Relaxed structures from a DFT study of a vacancy of Si next to interstitial F in Si (Fd-3m)

They can include metastable forms, forms that only their symmetry keeps from distorting, and reference structures, such as a clean host or a free molecule. Many lattices were held, and may come from another functional. Learned potentials proposed many of the starting structures, and made any amorphous part.

A supercell with the defect (1 F and 215 Si atoms, charge -1, net moment 2 μB), relaxed in r2SCAN:
216
Lattice="16.3327 0 0 0 0 16.3327 0 -16.3327 0" pbc="T T T"
Si 0.682 -15.658 0.677
Si 11.578 -15.652 0.686
Si 6.129 -15.646 0.694
Si 3.404 -12.927 0.686
Si 8.85 -12.928 0.684
Si 14.296 -12.93 0.679
Si 0.685 -10.205 0.672
Si 6.125 -10.202 0.683
Si 11.572 -10.206 0.678
Si 3.401 -7.483 0.676
Si 8.846 -7.482 0.679
Si 14.298 -7.481 0.669
Si 0.682 -4.762 0.675
Si 6.119 -4.762 0.678
Si 11.572 -4.761 0.675
Si 3.402 -2.041 0.684
Si 8.86 -2.039 0.698
Si 14.295 -2.044 0.677
Si 10.21 -14.292 2.044
Si 15.655 -14.296 2.041
Si 2.039 -11.571 2.039
Si 7.485 -11.567 2.044
Si 12.932 -11.57 2.039
Si 4.761 -8.842 2.042
Si 10.208 -8.845 2.039
Si 15.654 -8.847 2.033
Si 2.041 -6.122 2.039
Si 7.481 -6.123 2.04
Si 12.933 -6.125 2.034
Si 4.762 -3.402 2.046
Si 10.215 -3.406 2.045
Si 15.656 -3.403 2.04
Si 2.041 -0.681 2.046
Si 12.939 -0.684 2.044
Si 4.761 -14.289 2.052
Si 7.486 -0.682 2.053
Si 3.4 -15.655 3.413
Si 8.848 -15.653 3.409
Si 14.301 -15.659 3.41
Si 0.685 -12.939 3.405
Si 6.125 -12.928 3.409
Si 11.572 -12.932 3.404
Si 3.402 -10.216 3.396
Si 8.846 -10.206 3.404
Si 14.294 -10.21 3.4
Si 0.679 -7.489 3.397
Si 6.119 -7.48 3.408
Si 11.57 -7.485 3.399
Si 3.397 -4.763 3.407
Si 8.843 -4.762 3.4
Si 14.289 -4.766 3.398
Si 0.681 -2.045 3.409
Si 6.119 -2.043 3.413
Si 11.57 -2.045 3.401
Si 2.041 -8.859 4.749
Si 2.035 -14.304 4.779
Si 7.483 -14.294 4.769
Si 12.934 -14.295 4.764
Si 4.761 -11.569 4.768
Si 10.208 -11.57 4.764
Si 15.654 -11.576 4.761
Si 7.482 -8.845 4.765
Si 12.93 -8.849 4.76
Si 4.758 -6.12 4.773
Si 10.203 -6.125 4.76
Si 15.649 -6.128 4.758
Si 2.038 -3.407 4.775
Si 7.483 -3.406 4.767
Si 12.926 -3.404 4.757
Si 4.752 -0.69 4.779
Si 10.211 -0.683 4.766
Si 15.659 -0.686 4.779
Si 6.119 -15.657 6.13
Si 11.574 -15.657 6.128
Si 3.4 -12.935 6.128
Si 8.845 -12.932 6.127
Si 14.297 -12.94 6.128
Si 0.68 -10.213 6.121
Si 6.119 -10.203 6.13
Si 11.569 -10.211 6.125
Si 3.39 -7.498 6.113
Si 8.841 -7.483 6.127
Si 14.288 -7.489 6.122
Si 0.663 -4.768 6.125
Si 6.113 -4.751 6.139
Si 11.563 -4.766 6.12
Si 14.285 -2.055 6.122
Si 3.387 -2.045 6.15
Si 8.845 -2.044 6.126
Si 0.7 -15.683 6.16
Si 4.752 -14.303 7.494
Si 10.21 -14.295 7.485
Si 15.658 -14.306 7.491
Si 2.041 -11.57 7.487
Si 7.481 -11.57 7.486
Si 12.932 -11.575 7.484
Si 15.649 -8.853 7.481
Si 4.758 -8.837 7.489
Si 10.203 -8.849 7.484
Si 2.024 -6.145 7.466
Si 7.477 -6.12 7.489
Si 12.919 -6.13 7.48
Si 4.732 -3.417 7.513
Si 10.208 -3.403 7.486
Si 15.638 -3.405 7.487
Si 7.481 -0.687 7.489
Si 12.939 -0.685 7.488
Si 2.001 -0.755 7.556
Si 8.847 -15.655 8.848
Si 0.682 -12.936 8.848
Si 6.119 -12.933 8.848
Si 11.571 -12.935 8.847
Si 3.398 -10.204 8.848
Si 8.844 -10.21 8.847
Si 14.289 -10.213 8.845
Si 0.664 -7.487 8.843
Si 11.564 -7.491 8.846
Si 3.373 -4.819 8.806
Si 8.844 -4.763 8.848
Si 14.279 -4.777 8.834
Si 11.572 -2.044 8.847
Si 3.39 -15.673 8.855
Si 14.305 -15.668 8.86
Si 6.115 -7.475 8.858
Si 0.677 -2.179 8.91
Si 6.117 -2.045 8.855
Si 2.044 -14.295 10.212
Si 7.514 -14.263 10.206
Si 12.936 -14.295 10.205
Si 4.762 -11.565 10.208
Si 10.217 -11.563 10.205
Si 15.656 -11.569 10.207
Si 12.928 -8.85 10.206
Si 2.039 -8.836 10.204
Si 7.485 -8.844 10.205
Si 4.737 -6.106 10.201
Si 10.208 -6.123 10.207
Si 15.642 -6.121 10.204
Si 7.487 -3.399 10.212
Si 12.937 -3.404 10.205
Si 10.212 -0.68 10.208
Si 15.676 -0.727 10.185
Si 4.839 -0.606 10.221
F 2.773 -2.875 10.71
Si 0.691 -4.701 11.423
Si 0.68 -15.67 11.555
Si 11.572 -15.651 11.57
Si 6.176 -15.602 11.59
Si 3.402 -12.928 11.57
Si 8.862 -12.911 11.571
Si 14.295 -12.933 11.567
Si 0.682 -10.203 11.566
Si 6.12 -10.2 11.569
Si 11.572 -10.208 11.566
Si 3.389 -7.467 11.57
Si 8.847 -7.485 11.568
Si 14.289 -7.486 11.555
Si 6.119 -4.758 11.567
Si 11.572 -4.763 11.566
Si 8.852 -2.04 11.571
Si 14.296 -2.042 11.569
Si 3.593 -1.894 11.713
Si 4.772 -14.275 12.938
Si 10.216 -14.283 12.93
Si 15.659 -14.302 12.921
Si 2.042 -11.564 12.929
Si 7.487 -11.559 12.929
Si 12.939 -11.565 12.927
Si 4.753 -8.835 12.924
Si 10.213 -8.844 12.927
Si 15.66 -8.831 12.923
Si 2.005 -6.056 12.855
Si 7.483 -6.122 12.925
Si 12.94 -6.121 12.924
Si 10.213 -3.403 12.93
Si 15.682 -3.428 12.874
Si 7.508 -0.669 12.941
Si 12.932 -0.684 12.927
Si 4.832 -3.392 12.998
Si 2.047 -0.653 12.957
Si 14.294 -15.656 14.288
Si 3.415 -15.634 14.31
Si 8.862 -15.643 14.302
Si 0.682 -12.933 14.286
Si 6.129 -12.918 14.299
Si 11.578 -12.926 14.291
Si 3.401 -10.201 14.291
Si 8.849 -10.202 14.291
Si 14.301 -10.2 14.284
Si 0.7 -7.451 14.259
Si 6.12 -7.482 14.288
Si 11.575 -7.481 14.286
Si 3.39 -4.758 14.272
Si 8.848 -4.764 14.289
Si 14.309 -4.748 14.27
Si 0.679 -2.058 14.271
Si 6.172 -2.021 14.337
Si 11.573 -2.042 14.294
Si 15.656 -11.568 15.647
Si 2.036 -8.831 15.638
Si 7.485 -8.841 15.65
Si 12.935 -8.844 15.646
Si 4.752 -6.117 15.64
Si 10.211 -6.124 15.648
Si 15.658 -6.118 15.634
Si 2.044 -3.398 15.647
Si 12.939 -3.406 15.645
Si 15.659 -0.691 15.64
Si 2.044 -14.282 15.66
Si 7.488 -14.288 15.657
Si 12.937 -14.292 15.651
Si 4.762 -11.56 15.655
Si 10.211 -11.566 15.651
Si 7.512 -3.403 15.677
Si 4.771 -0.673 15.668
Si 10.217 -0.68 15.66

A supercell with the defect (1 F and 63 Si atoms, charge -1, net moment 2 μB), relaxed in r2SCAN:
64
Lattice="10.8884 0 0 0 0 10.8885 0 -10.8885 0" pbc="T T T"
Si 0.671 -4.763 0.606
Si 0.683 -10.224 0.663
Si 6.17 -10.162 0.694
Si 3.401 -7.475 0.679
Si 8.863 -7.472 0.663
Si 6.115 -4.758 0.67
Si 8.857 -2.039 0.679
Si 3.58 -1.89 0.831
Si 4.768 -8.83 2.044
Si 10.222 -8.842 2.022
Si 2.025 -6.089 1.998
Si 7.493 -6.116 2.023
Si 10.237 -3.417 2.001
Si 7.504 -0.674 2.045
Si 4.823 -3.395 2.1
Si 2.048 -0.645 2.076
Si 3.417 -10.192 3.428
Si 8.866 -10.201 3.403
Si 0.697 -7.477 3.38
Si 6.131 -7.47 3.403
Si 3.393 -4.76 3.398
Si 8.857 -4.751 3.381
Si 0.685 -2.054 3.398
Si 6.158 -2.023 3.445
Si 10.206 -6.129 4.738
Si 2.035 -8.846 4.762
Si 7.487 -8.847 4.761
Si 4.759 -6.116 4.765
Si 2.042 -3.404 4.773
Si 7.5 -3.411 4.77
Si 4.758 -0.686 4.793
Si 10.22 -0.686 4.765
Si 0.702 -10.232 6.14
Si 6.125 -10.206 6.139
Si 3.396 -7.497 6.114
Si 8.847 -7.486 6.121
Si 0.664 -4.777 6.115
Si 6.106 -4.745 6.135
Si 8.847 -2.051 6.122
Si 3.389 -2.05 6.157
Si 10.21 -8.865 7.476
Si 4.75 -8.849 7.494
Si 2.04 -6.138 7.463
Si 7.469 -6.125 7.477
Si 4.718 -3.435 7.526
Si 10.206 -3.398 7.477
Si 1.996 -0.741 7.54
Si 7.487 -0.692 7.49
Si 0.677 -7.496 8.829
Si 3.308 -4.778 8.85
Si 8.838 -4.766 8.827
Si 3.387 -10.226 8.851
Si 8.859 -10.228 8.854
Si 6.107 -7.476 8.856
Si 0.696 -2.178 8.896
Si 6.113 -2.053 8.852
Si 2.044 -8.843 10.205
Si 7.51 -8.826 10.196
Si 4.722 -6.091 10.189
Si 10.213 -6.119 10.178
Si 7.493 -3.4 10.206
Si 10.245 -0.73 10.18
Si 4.832 -0.612 10.215
F 2.709 -2.856 10.743

A supercell with the defect (1 F and 63 Si atoms, charge -1, net moment 2 μB), relaxed in HSE06:
64
Lattice="10.8884 0 0 0 0 10.8885 0 -10.8885 0" pbc="T T T"
Si 0.652 -4.795 0.631
Si 0.689 -10.223 0.662
Si 6.162 -10.176 0.687
Si 3.409 -7.474 0.67
Si 8.857 -7.479 0.661
Si 6.116 -4.759 0.662
Si 8.864 -2.039 0.671
Si 3.565 -1.886 0.856
Si 4.773 -8.829 2.038
Si 10.223 -8.843 2.017
Si 2.034 -6.102 2.004
Si 7.494 -6.114 2.018
Si 10.235 -3.414 2.004
Si 7.509 -0.675 2.038
Si 4.831 -3.397 2.099
Si 2.052 -0.621 2.098
Si 3.425 -10.174 3.441
Si 8.867 -10.202 3.398
Si 0.696 -7.481 3.38
Si 6.135 -7.471 3.399
Si 3.398 -4.761 3.396
Si 8.855 -4.752 3.38
Si 0.688 -2.052 3.397
Si 6.164 -2.023 3.442
Si 10.208 -6.129 4.734
Si 2.035 -8.837 4.771
Si 7.491 -8.847 4.758
Si 4.762 -6.119 4.763
Si 2.046 -3.404 4.768
Si 7.5 -3.413 4.771
Si 4.765 -0.682 4.788
Si 10.219 -0.686 4.762
Si 0.7 -10.231 6.135
Si 6.13 -10.206 6.138
Si 3.397 -7.49 6.121
Si 8.85 -7.487 6.119
Si 0.668 -4.779 6.111
Si 6.107 -4.749 6.134
Si 3.398 -2.05 6.148
Si 8.846 -2.05 6.121
Si 10.211 -8.865 7.475
Si 4.754 -8.848 7.491
Si 2.048 -6.125 7.469
Si 7.473 -6.126 7.474
Si 4.715 -3.442 7.522
Si 10.212 -3.398 7.468
Si 2.003 -0.738 7.525
Si 7.489 -0.693 7.491
Si 3.389 -10.229 8.845
Si 0.683 -7.496 8.823
Si 8.843 -4.765 8.821
Si 6.112 -2.06 8.845
Si 8.864 -10.232 8.855
Si 6.105 -7.473 8.854
Si 3.272 -4.733 8.874
Si 0.719 -2.185 8.88
Si 2.049 -8.843 10.2
Si 7.504 -8.833 10.194
Si 4.713 -6.077 10.175
Si 10.207 -6.13 10.172
Si 7.497 -3.401 10.2
Si 10.262 -0.737 10.173
Si 4.818 -0.633 10.21
F 2.61 -2.846 10.854

A supercell with the defect (1 F and 63 Si atoms, charge -1, net moment 2 μB), relaxed in PBEsol:
64
Lattice="10.8884 0 0 0 0 10.8885 0 -10.8885 0" pbc="T T T"
Si 0.793 -4.642 0.407
Si 0.683 -10.226 0.669
Si 6.204 -10.13 0.711
Si 3.392 -7.479 0.696
Si 8.887 -7.45 0.666
Si 6.112 -4.762 0.671
Si 8.854 -2.051 0.696
Si 3.617 -1.841 0.833
Si 1.997 -6.042 1.939
Si 10.285 -3.447 1.943
Si 10.224 -8.839 2.026
Si 7.496 -6.115 2.026
Si 4.767 -8.828 2.06
Si 4.814 -3.399 2.098
Si 7.506 -0.676 2.061
Si 2.046 -0.646 2.087
Si 3.42 -10.196 3.444
Si 8.872 -10.202 3.411
Si 0.709 -7.459 3.358
Si 6.132 -7.465 3.411
Si 3.373 -4.766 3.384
Si 8.876 -4.742 3.359
Si 0.679 -2.075 3.387
Si 6.149 -2.026 3.453
Si 10.204 -6.134 4.725
Si 7.484 -8.851 4.766
Si 2.028 -8.841 4.766
Si 4.748 -6.109 4.761
Si 2.038 -3.41 4.775
Si 7.502 -3.421 4.771
Si 4.75 -0.697 4.811
Si 10.227 -0.698 4.763
Si 6.124 -10.212 6.144
Si 3.399 -7.496 6.118
Si 8.847 -7.489 6.117
Si 0.659 -4.789 6.111
Si 6.085 -4.742 6.147
Si 8.846 -2.051 6.123
Si 0.708 -10.254 6.151
Si 3.38 -2.066 6.176
Si 4.744 -8.858 7.499
Si 10.205 -8.88 7.47
Si 2.025 -6.15 7.469
Si 7.456 -6.132 7.47
Si 10.193 -3.421 7.477
Si 7.479 -0.704 7.497
Si 4.679 -3.459 7.569
Si 1.984 -0.777 7.578
Si 0.663 -7.513 8.83
Si 8.823 -4.784 8.828
Si 3.384 -10.235 8.86
Si 8.857 -10.237 8.854
Si 6.101 -7.48 8.856
Si 3.229 -4.782 8.927
Si 6.102 -2.061 8.861
Si 0.679 -2.238 8.951
Si 2.044 -8.844 10.209
Si 7.534 -8.805 10.198
Si 4.715 -6.103 10.204
Si 10.234 -6.1 10.177
Si 7.492 -3.403 10.209
Si 10.235 -0.736 10.201
Si 4.876 -0.569 10.221
F 2.765 -2.738 10.628

A supercell with the defect (1 F and 63 Si atoms, charge -1, net moment 2 μB), relaxed in RPBE:
64
Lattice="10.8884 0 0 0 0 10.8885 0 -10.8885 0" pbc="T T T"
Si 0.763 -4.675 0.441
Si 0.685 -10.224 0.667
Si 6.196 -10.14 0.706
Si 3.395 -7.478 0.69
Si 8.878 -7.458 0.667
Si 6.112 -4.76 0.669
Si 8.857 -2.049 0.691
Si 3.615 -1.84 0.851
Si 2.001 -6.053 1.947
Si 10.224 -8.84 2.025
Si 7.495 -6.113 2.025
Si 10.277 -3.443 1.951
Si 4.769 -8.828 2.054
Si 4.822 -3.397 2.104
Si 7.509 -0.676 2.056
Si 2.049 -0.632 2.097
Si 3.423 -10.186 3.449
Si 8.872 -10.202 3.409
Si 0.708 -7.462 3.361
Si 6.133 -7.466 3.407
Si 3.377 -4.764 3.383
Si 8.874 -4.743 3.362
Si 0.683 -2.07 3.385
Si 6.157 -2.024 3.455
Si 10.204 -6.133 4.726
Si 7.486 -8.85 4.764
Si 2.028 -8.838 4.77
Si 4.749 -6.111 4.759
Si 2.04 -3.408 4.772
Si 7.505 -3.42 4.772
Si 4.754 -0.693 4.809
Si 10.226 -0.698 4.761
Si 0.707 -10.252 6.147
Si 6.127 -10.21 6.144
Si 3.398 -7.493 6.12
Si 8.848 -7.489 6.117
Si 0.661 -4.785 6.109
Si 6.09 -4.744 6.142
Si 8.848 -2.05 6.123
Si 3.384 -2.063 6.171
Si 4.745 -8.856 7.498
Si 10.205 -8.879 7.47
Si 2.026 -6.146 7.468
Si 7.458 -6.132 7.47
Si 10.195 -3.419 7.475
Si 7.482 -0.702 7.496
Si 4.688 -3.457 7.558
Si 1.987 -0.771 7.569
Si 0.665 -7.511 8.827
Si 8.825 -4.782 8.826
Si 3.385 -10.234 8.857
Si 8.859 -10.236 8.855
Si 6.101 -7.479 8.855
Si 3.242 -4.779 8.91
Si 0.68 -2.227 8.935
Si 6.105 -2.061 8.857
Si 2.045 -8.844 10.207
Si 7.527 -8.811 10.198
Si 4.715 -6.098 10.197
Si 10.223 -6.112 10.175
Si 7.493 -3.403 10.207
Si 10.24 -0.736 10.194
Si 4.866 -0.582 10.218
F 2.727 -2.757 10.687
